Relaxed crystal structures

Cr7Ge (P4/mmm), relaxed in r2SCAN:
{"group": "P4/mmm", "cell": {"a": 2.924, "c": 13.969}, "sites": [["Cr", "1a", 0, 0, 0], ["Cr", "2g", 0, 0, 0.2141], ["Cr", "2h", 0.5, 0.5, 0.1069], ["Cr", "2h", 0.5, 0.5, 0.3219], ["Ge", "1d", 0.5, 0.5, 0.5]]}

Cr7Ge (Im-3m), relaxed in r2SCAN:
{"group": "Im-3m", "cell": {"a": 5.96}, "sites": [["Ge", "2a", 0, 0, 0], ["Cr", "6b", 0, 0.5, 0.5], ["Cr", "8c", 0.25, 0.25, 0.25]]}

Cr7Ge (Pm-3), relaxed in r2SCAN:
{"group": "Pm-3", "cell": {"a": 4.73}, "sites": [["Ge", "1a", 0, 0, 0], ["Cr", "1b", 0.5, 0.5, 0.5], ["Cr", "6f", 0.2513, 0, 0.5]]}

Cr7Ge (P4/mmm), relaxed in r2SCAN:
{"group": "P4/mmm", "cell": {"a": 2.994, "c": 11.683}, "sites": [["Cr", "1a", 0, 0, 0], ["Cr", "2h", 0.5, 0.5, 0.1262], ["Cr", "2g", 0, 0, 0.2536], ["Cr", "2h", 0.5, 0.5, 0.3757], ["Ge", "1b", 0, 0, 0.5]]}

Cr7Ge (C2/m), relaxed in r2SCAN:
{"group": "C2/m", "cell": {"a": 5.183, "b": 8.476, "c": 4.964, "beta": 99.95}, "sites": [["Ge", "2a", 0, 0, 0], ["Cr", "2b", 0, 0.5, 0], ["Cr", "4i", 0.2521, 0, 0.505], ["Cr", "8j", 0.3727, 0.2477, 0.251]]}

Cr7Ge (R-3m), relaxed in r2SCAN:
{"group": "R-3m", "cell": {"a": 4.19, "c": 20.698}, "sites": [["Ge", "3a", 0, 0, 0], ["Cr", "6c", 0, 0, 0.1263], ["Cr", "6c", 0, 0, 0.2495], ["Cr", "6c", 0, 0, 0.377], ["Cr", "3b", 0, 0, 0.5]]}

Cr7Ge (C2/m), relaxed in r2SCAN:
{"group": "C2/m", "cell": {"a": 9.893, "b": 8.434, "c": 2.647, "beta": 100.4}, "sites": [["Ge", "2a", 0, 0, 0], ["Cr", "2b", 0, 0.5, 0], ["Cr", "4i", 0.2519, 0, 0.4886], ["Cr", "8j", 0.1255, 0.2522, 0.7559]]}

Cr7Ge (I4/mmm), relaxed in r2SCAN:
{"group": "I4/mmm", "cell": {"a": 4.184, "c": 11.896}, "sites": [["Ge", "2a", 0, 0, 0], ["Cr", "2b", 0, 0, 0.5], ["Cr", "4e", 0, 0, 0.2483], ["Cr", "8g", 0, 0.5, 0.1282]]}

Cr7Ge (C2/m), relaxed in r2SCAN:
{"group": "C2/m", "cell": {"a": 9.001, "b": 4.228, "c": 5.978, "beta": 109.35}, "sites": [["Ge", "2a", 0, 0, 0], ["Cr", "2c", 0, 0, 0.5], ["Cr", "4i", 0.2521, 0, 0.3773], ["Cr", "4i", 0.2516, 0, 0.8739], ["Cr", "4i", 0.5015, 0, 0.2546]]}

Cr7Ge (P4/nmm), relaxed in r2SCAN:
{"group": "P4/nmm", "origin": 1, "cell": {"a": 4.181, "c": 11.948}, "sites": [["Ge", "2c", 0, 0.5, 0.1241], ["Cr", "2a", 0, 0, 0], ["Cr", "2b", 0, 0, 0.5], ["Cr", "2c", 0, 0.5, 0.869], ["Cr", "2c", 0, 0.5, 0.3744], ["Cr", "2c", 0, 0.5, 0.622], ["Cr", "4f", 0, 0, 0.2554]]}

Cr7Ge (P4/nmm), relaxed in r2SCAN:
{"group": "P4/nmm", "origin": 1, "cell": {"a": 4.189, "c": 59.58}, "sites": [["Ge", "2c", 0, 0.5, 0.0248], ["Ge", "2c", 0, 0.5, 0.9241], ["Ge", "2c", 0, 0.5, 0.1255], ["Ge", "2c", 0, 0.5, 0.8234], ["Ge", "2c", 0, 0.5, 0.2262], ["Cr", "2a", 0, 0, 0], ["Cr", "2b", 0, 0, 0.5], ["Cr", "2c", 0, 0.5, 0.9738], ["Cr", "2c", 0, 0.5, 0.0745], ["Cr", "2c", 0, 0.5, 0.8733], ["Cr", "2c", 0, 0.5, 0.175], ["Cr", "2c", 0, 0.5, 0.7727], ["Cr", "2c", 0, 0.5, 0.2764], ["Cr", "2c", 0, 0.5, 0.7231], ["Cr", "2c", 0, 0.5, 0.3263], ["Cr", "2c", 0, 0.5, 0.6736], ["Cr", "2c", 0, 0.5, 0.3759], ["Cr", "2c", 0, 0.5, 0.6241], ["Cr", "2c", 0, 0.5, 0.4255], ["Cr", "2c", 0, 0.5, 0.5745], ["Cr", "2c", 0, 0.5, 0.4752], ["Cr", "2c", 0, 0.5, 0.5248], ["Cr", "4f", 0, 0, 0.0503], ["Cr", "4f", 0, 0, 0.1007], ["Cr", "4f", 0, 0, 0.151], ["Cr", "4f", 0, 0, 0.2014], ["Cr", "4f", 0, 0, 0.2524], ["Cr", "4f", 0, 0, 0.3015], ["Cr", "4f", 0, 0, 0.3511], ["Cr", "4f", 0, 0, 0.4007], ["Cr", "4f", 0, 0, 0.4504]]}

Cr7Ge (R-3m), relaxed in r2SCAN:
{"group": "R-3m", "cell": {"a": 4.185, "c": 41.252}, "sites": [["Ge", "6c", 0, 0, 0.3749], ["Cr", "3a", 0, 0, 0], ["Cr", "3b", 0, 0, 0.5], ["Cr", "6c", 0, 0, 0.0639], ["Cr", "6c", 0, 0, 0.1254], ["Cr", "6c", 0, 0, 0.1873], ["Cr", "6c", 0, 0, 0.2496], ["Cr", "6c", 0, 0, 0.3123], ["Cr", "6c", 0, 0, 0.4386]]}

Cr7Ge (Pmma), relaxed in r2SCAN:
{"group": "Pmma", "cell": {"a": 4.183, "b": 4.182, "c": 23.909}, "sites": [["Ge", "2e", 0.25, 0, 0.1577], ["Ge", "2f", 0.25, 0.5, 0.7185], ["Cr", "2e", 0.25, 0, 0.0317], ["Cr", "2f", 0.25, 0.5, 0.9697], ["Cr", "2e", 0.25, 0, 0.9084], ["Cr", "2f", 0.25, 0.5, 0.092], ["Cr", "2f", 0.25, 0.5, 0.8463], ["Cr", "2e", 0.25, 0, 0.7805], ["Cr", "2f", 0.25, 0.5, 0.2195], ["Cr", "2e", 0.25, 0, 0.2848], ["Cr", "2e", 0.25, 0, 0.6531], ["Cr", "2f", 0.25, 0.5, 0.347], ["Cr", "2e", 0.25, 0, 0.4082], ["Cr", "2f", 0.25, 0.5, 0.5932], ["Cr", "2e", 0.25, 0, 0.531], ["Cr", "2f", 0.25, 0.5, 0.4693]]}

Cr7Ge (P4/nmm), no spin, relaxed in r2SCAN:
{"group": "P4/nmm", "origin": 1, "cell": {"a": 4.025, "c": 11.443}, "sites": [["Ge", "2c", 0, 0.5, 0.1287], ["Cr", "2a", 0, 0, 0], ["Cr", "2b", 0, 0, 0.5], ["Cr", "2c", 0, 0.5, 0.8767], ["Cr", "2c", 0, 0.5, 0.3738], ["Cr", "2c", 0, 0.5, 0.622], ["Cr", "4f", 0, 0, 0.2589]]}

Cr7Ge (P21/m), relaxed in r2SCAN:
{"group": "P2_1/m", "cell": {"a": 6.554, "b": 4.228, "c": 7.772, "beta": 92.44}, "sites": [["Cr", "2e", 0.0294, 0.25, 0.0925], ["Cr", "2e", 0.1538, 0.25, 0.4694], ["Cr", "2e", 0.2788, 0.25, 0.8423], ["Cr", "2e", 0.5303, 0.25, 0.5888], ["Cr", "2e", 0.6611, 0.25, 0.971], ["Cr", "2e", 0.785, 0.25, 0.3454], ["Cr", "2e", 0.9061, 0.25, 0.7189], ["Ge", "2e", 0.407, 0.25, 0.2187]]}
